Relaxed structures: ZnSe/ZnS0.125Se0.75Te0.125 on ZnSe(001)

Each layer is strained to the substrate's lattice, and an alloy is one quasirandom cell.

Bulk ZnS0.125Se0.75Te0.125, strained in its (001) plane (2 S, 12 Se, 2 Te and 16 Zn atoms), relaxed in r2SCAN+rVV10:
32
Lattice="7.9861 0 0 0 7.9861 0 0 0 11.3838" pbc="T T T"
Zn 0.054 0.055 0.718
Zn 7.982 3.934 0.681
Zn 4.007 4.079 0.822
Zn 3.918 7.904 0.852
Se 6.028 3.999 2.146
S 1.958 7.981 2.144
Se 6.012 7.98 2.138
Se 1.968 3.999 2.15
Zn 1.994 1.933 3.497
Zn 5.988 2.003 3.533
Zn 6.006 5.982 3.544
Zn 1.978 6.055 3.505
Se 3.992 2.012 4.931
Se 7.985 2.004 4.932
Se 0.001 5.974 4.932
Se 3.993 5.984 4.936
Zn 4.084 0.016 6.328
Zn 7.901 7.97 6.293
Zn 0.006 4.001 6.366
Zn 3.992 3.988 6.399
Se 1.976 3.999 7.814
Se 6.015 3.996 7.816
Te 1.979 7.981 7.817
Se 6.015 7.981 7.818
Zn 6.143 1.992 9.242
Zn 1.842 2.086 9.312
Zn 1.99 5.901 9.339
Zn 5.999 5.992 9.261
Te 4.004 1.997 10.71
S 7.975 1.998 10.724
Se 4.005 5.99 10.717
Se 7.974 5.987 10.724

A superlattice of the two layers (3 S, 43 Se, 2 Te and 48 Zn atoms), relaxed in r2SCAN:
96
Lattice="7.9861 0 0 0 7.9861 0 0 0 34.0167" pbc="T T T"
Zn 3.976 3.998 0.648
Zn 0.006 0.011 0.714
Zn 0.02 3.975 0.678
Zn 3.985 7.978 0.682
Se 2.005 0.003 2.119
Se 5.98 0.003 2.103
Se 2.007 3.992 2.102
Se 5.983 3.992 2.068
Zn 2.009 2.002 3.526
Zn 5.984 2.009 3.507
Zn 2.005 5.986 3.522
Zn 5.991 5.98 3.503
Se 0 2.002 4.924
Se 4.002 2.002 4.941
Se 0.001 5.989 4.926
Se 4.003 5.989 4.933
Zn 0.007 0.003 6.341
Zn 0.008 3.995 6.345
Zn 4.004 0 6.35
Zn 4.003 3.999 6.354
Se 2.003 0.003 7.765
Se 6.001 0.003 7.765
Se 2.004 3.997 7.764
Se 6.001 3.997 7.765
Zn 2.007 2.002 9.183
Zn 6 2.001 9.179
Zn 2.004 5.991 9.184
Zn 6.002 5.992 9.18
Se 0.007 2.004 10.597
Se 4.006 2.004 10.599
Se 0.006 5.988 10.601
Se 4.005 5.988 10.596
Zn 0.005 0.005 12.005
Zn 4.005 0.001 12.005
Zn 4.011 3.998 12.024
Zn 7.981 3.994 12.025
Se 2.003 0.001 13.411
Se 5.998 0.001 13.426
Se 2.002 3.994 13.427
Se 5.996 3.995 13.462
Zn 2 1.99 14.83
Zn 1.998 5.997 14.831
Zn 5.987 1.978 14.864
Zn 6 6.011 14.866
Se 0.016 1.973 16.265
Se 3.977 1.978 16.262
Se 0.021 6.009 16.271
Se 3.981 6.015 16.26
Zn 0.02 3.987 17.645
Zn 3.971 3.999 17.634
Zn 0.066 0.001 17.727
Zn 3.922 0.002 17.717
Se 5.981 3.991 19.019
S 2 0.004 19.085
Se 5.981 0 19.065
Se 2.001 3.994 19.076
Zn 1.994 1.939 20.439
Zn 5.977 2.018 20.449
Zn 5.96 5.965 20.444
Zn 2.013 6.053 20.433
Se 7.974 5.97 21.817
Se 3.993 2.015 21.872
Se 7.974 2.009 21.854
Se 3.994 5.979 21.893
Zn 7.896 7.96 23.205
Zn 4.079 0.02 23.272
Zn -0.001 4.013 23.288
Zn 3.986 3.982 23.349
Se 1.962 3.999 24.752
Se 6.014 3.995 24.753
Te 1.965 7.978 24.753
Se 6.018 7.974 24.752
Zn 6.135 1.985 26.177
Zn 5.992 5.988 26.203
Zn 1.834 2.085 26.254
Zn 1.98 5.899 26.282
Te 4.001 2.002 27.657
S 7.964 1.996 27.668
Se 3.999 5.982 27.664
Se 7.963 5.974 27.671
Zn 0.042 0.048 29.038
Zn 7.96 3.924 29.026
Zn 4.013 4.077 29.173
Zn 3.911 7.902 29.176
Se 1.956 3.997 30.482
Se 6.025 4 30.527
S 1.946 7.975 30.461
Se 6.008 7.977 30.468
Zn 1.983 1.925 31.817
Zn 1.954 6.056 31.832
Zn 5.981 1.975 31.895
Zn 6.022 6.011 31.914
Se 0.012 1.977 33.282
Se 3.964 1.979 33.268
Se 0.019 6.003 33.322
Se 3.969 6.004 33.252
